Relaxed crystal structures

La(CO3)F (P-62m), relaxed in PBE0:
{"group": "P-62m", "cell": {"a": 7.26, "c": 4.911}, "sites": [["La", "3f", 0.3266, 0, 0], ["C", "3g", 0.6025, 0, 0.5], ["O", "3g", 0.4253, 0, 0.5], ["O", "6i", 0.686, 0, 0.272], ["F", "1a", 0, 0, 0], ["F", "2c", "1/3", "2/3", 0]]}

CaCO3 (Ama2), relaxed in PBE0:
{"group": "Ama2", "cell": {"a": 8.455, "b": 6.49, "c": 4.555}, "sites": [["Ca", "4a", 0, 0, 0], ["C", "4b", 0.25, 0.1442, 0.4464], ["O", "4b", 0.25, 0.1003, 0.1735], ["O", "8c", 0.117, 0.1685, 0.5774]]}

Na2Ca2(CO3)3 (Amm2), relaxed in PBE0:
{"group": "Amm2", "cell": {"a": 4.955, "b": 11.026, "c": 7.137}, "sites": [["Ca", "4e", 0.5, 0.2164, 0], ["Na", "2a", 0, 0, 0.9268], ["Na", "2b", 0.5, 0, 0.6148], ["C", "4d", 0, 0.2954, 0.1725], ["C", "2b", 0.5, 0, 0.2292], ["O", "4d", 0, 0.1979, 0.0775], ["O", "8f", 0.2251, 0.345, 0.2178], ["O", "2b", 0.5, 0, 0.0468], ["O", "4e", 0.5, 0.1011, 0.3148]]}

K3(CO3)F (R-3c), relaxed in PBE0:
{"group": "R-3c", "cell": {"a": 7.489, "c": 16.335}, "sites": [["K", "18e", 0.5742, 0, 0.25], ["C", "6a", 0, 0, 0.25], ["O", "18e", 0.1721, 0, 0.25], ["F", "6b", 0, 0, 0]]}

KCO2F (Cm), relaxed in PBE0:
{"group": "Cm", "cell": {"a": 7.203, "b": 5.705, "c": 4.149, "beta": 107.65}, "sites": [["K", "2a", 0, 0, 0], ["C", "2a", 0.4357, 0, 0.5213], ["F", "2a", 0.5897, 0, 0.829], ["O", "4b", 0.3821, 0.1971, 0.4198]]}

Y(CO3)F (P-62c), relaxed in PBE0:
{"group": "P-62c", "cell": {"a": 6.781, "c": 9.472}, "sites": [["Y", "6g", 0.3443, 0, 0], ["F", "2a", 0, 0, 0], ["F", "4f", "2/3", "1/3", 0.0575], ["C", "6h", 0.3209, 0.3003, 0.25], ["O", "6h", 0.3171, 0.1113, 0.25], ["O", "12i", 0.3234, 0.3954, 0.1329]]}

Li3(CO3)F (P63mc), relaxed in r2SCAN:
{"group": "P6_3mc", "cell": {"a": 5.752, "c": 5.282}, "sites": [["Li", "6c", 0.8271, 0.1729, 0.126], ["C", "2b", "1/3", "2/3", 0.022], ["O", "6c", 0.2033, 0.7967, 0.0154], ["F", "2b", "1/3", "2/3", 0.5094]]}

CsCO2F (Cm), relaxed in PBE0:
{"group": "Cm", "cell": {"a": 8.057, "b": 6.157, "c": 4.686, "beta": 110.02}, "sites": [["Cs", "2a", 0, 0, 0], ["C", "2a", 0.4365, 0, 0.5128], ["F", "2a", 0.5778, 0, 0.7975], ["O", "4b", 0.3888, 0.1829, 0.4202]]}

KCO2F (Pna21), relaxed in PBE0:
{"group": "Pna2_1", "cell": {"a": 6.547, "b": 9.401, "c": 5.369}, "sites": [["K", "4a", 0.7435, 0.4213, 0.25], ["C", "4a", 0.9268, 0.756, 0.2257], ["F", "4a", 0.9188, 0.6787, 0.4559], ["O", "4a", 0.9247, 0.8843, 0.2582], ["O", "4a", 0.9305, 0.6781, 0.0446]]}

KCOF3 (Pnma), relaxed in PBE0:
{"group": "Pnma", "cell": {"a": 9.767, "b": 5.094, "c": 7.075}, "sites": [["K", "4c", 0.1747, 0.25, 0.1989], ["C", "4c", 0.0927, 0.25, 0.6937], ["O", "4c", 0.1923, 0.25, 0.5885], ["F", "4c", 0.964, 0.25, 0.6116], ["F", "8d", 0.0838, 0.0362, 0.8201]]}

KC2O3F3 (Cm), relaxed in PBE0:
{"group": "Cm", "cell": {"a": 10.793, "b": 5.11, "c": 7.649, "beta": 123.16}, "sites": [["K", "2a", 0, 0, 0], ["C", "2a", 0.3145, 0, 0.0222], ["O", "2a", 0.4344, 0, 0.0403], ["F", "2a", 0.3166, 0, 0.208], ["F", "4b", 0.2213, 0.2132, -0.0843], ["O", "2a", 0.037, 0, 0.4064], ["C", "2a", -0.0299, 0, 0.4834], ["O", "2a", -0.097, 0, 0.5601]]}

K2C3O4F6 (Cm), relaxed in PBE0:
{"group": "Cm", "cell": {"a": 13.205, "b": 5.278, "c": 7.026, "beta": 91.83}, "sites": [["K", "2a", 0.053, 0, 0.2051], ["K", "2a", 0.4393, 0, 0.6949], ["C", "2a", 0.108, 0, 0.7132], ["C", "2a", 0.3784, 0, 0.1952], ["C", "2a", 0.7409, 0, 0.5414], ["O", "2a", 0.0405, 0, 0.5891], ["O", "2a", 0.4446, 0, 0.0762], ["O", "2a", 0.8069, 0, 0.6531], ["O", "2a", 0.6743, 0, 0.4305], ["F", "2a", 0.2075, 0, 0.6505], ["F", "2a", 0.2789, 0, 0.1302], ["F", "4b", 0.1085, 0.2061, 0.8389], ["F", "4b", 0.3816, 0.2061, 0.3231]]}

K2C3O4F6 (Pnnm), relaxed in PBE0:
{"group": "Pnnm", "cell": {"a": 13.043, "b": 6.968, "c": 5.119}, "sites": [["K", "4g", 0.8025, 0.7763, 0.5], ["C", "4g", 0.8699, 0.2855, 0.5], ["O", "4g", 0.7987, 0.1694, 0.5], ["F", "4g", 0.9689, 0.2082, 0.5], ["F", "8h", 0.873, 0.4115, 0.288], ["C", "2a", 0, 0, 0], ["O", "4g", 0.0834, 0.0557, 0]]}

K2C3O4F6 (C2/m), relaxed in PBE0:
{"group": "C2/m", "cell": {"a": 20.58, "b": 4.953, "c": 5.205, "beta": 96.63}, "sites": [["K", "4i", 0.1758, 0, 0.3366], ["C", "4i", 0.1643, 0.5, 0.7992], ["O", "4i", 0.1902, 0.5, 0.597], ["F", "4i", 0.2073, 0.5, 0.0287], ["F", "8j", 0.1242, 0.2804, 0.8358], ["C", "2a", 0, 0, 0], ["O", "4i", 0.0327, 0, 0.1958]]}

KCO2F (P21/m), relaxed in PBE0:
{"group": "P2_1/m", "cell": {"a": 4.263, "b": 5.786, "c": 7.178, "beta": 103.86}, "sites": [["K", "2e", 0.2898, 0.25, 0.7031], ["C", "2e", 0.2522, 0.25, 0.2547], ["F", "2e", 0.4074, 0.25, 0.1017], ["O", "4f", 0.2032, 0.0558, 0.3084]]}

KCO2F (Pnma), relaxed in PBE0:
{"group": "Pnma", "cell": {"a": 6.742, "b": 5.761, "c": 8.542}, "sites": [["K", "4c", 0.79, 0.25, 0.3992], ["C", "4c", 0.9194, 0.25, 0.7554], ["F", "4c", 0.9224, 0.25, 0.9204], ["O", "8d", 0.9168, 0.445, 0.6989]]}
